Relaxed surfaces of BaV3O8 (P21/m)

Miller indices refer to the conventional cell with roughly a = 7.4 Å, b = 5.5 Å, c = 8.2 Å, beta = 107.1°. A slab's termination, or an adsorbate's site, needn't be the most stable one. Unless it was free, the lattice is the bulk crystal's, which may come from another functional.

A (001) slab (4 Ba, 32 O and 12 V atoms), relaxed in r2SCAN with the first 20 atoms held:
48
Lattice="5.53 0 0 0 14.8477 0 0 0 23.4097" pbc="T T F"
V 1.382 4.775 9.02
O 1.382 6.532 8.974
V 1.382 12.199 9.02
O 1.382 13.956 8.974
V 1.382 0.859 9.386
V 1.382 8.282 9.386
O 4.147 6.342 9.911
O 4.147 13.765 9.911
O 4.147 3.242 10.365
O 4.147 10.665 10.365
O 1.382 4.182 10.543
O 1.382 11.606 10.543
O 1.382 1.082 10.997
O 1.382 8.506 10.997
V 4.147 6.565 11.522
V 4.147 13.989 11.522
O 4.147 0.892 11.934
V 4.147 2.649 11.888
O 4.147 8.316 11.934
V 4.147 10.073 11.888
O 4.145 2.404 6.611
O 4.149 9.827 6.611
Ba 4.146 6.762 7.569
Ba 4.15 14.185 7.571
V 4.147 2.884 8.145
O 2.791 4.313 8.125
O 5.506 4.312 8.122
V 4.147 10.308 8.145
O 2.789 11.736 8.122
O 5.502 11.739 8.124
O 2.783 1.495 8.663
O 5.512 1.495 8.66
O 2.785 8.916 8.662
O 5.513 8.92 8.662
O 0.02 5.932 12.244
O 2.749 5.926 12.248
O 0.021 13.356 12.245
O 2.749 13.352 12.25
O 0.024 3.113 12.783
O 2.739 3.111 12.785
V 1.383 4.541 12.763
O 0.025 10.537 12.783
O 2.738 10.533 12.785
V 1.383 11.963 12.764
Ba 1.382 0.662 13.339
Ba 1.384 8.086 13.339
O 1.381 5.022 14.298
O 1.38 12.441 14.299
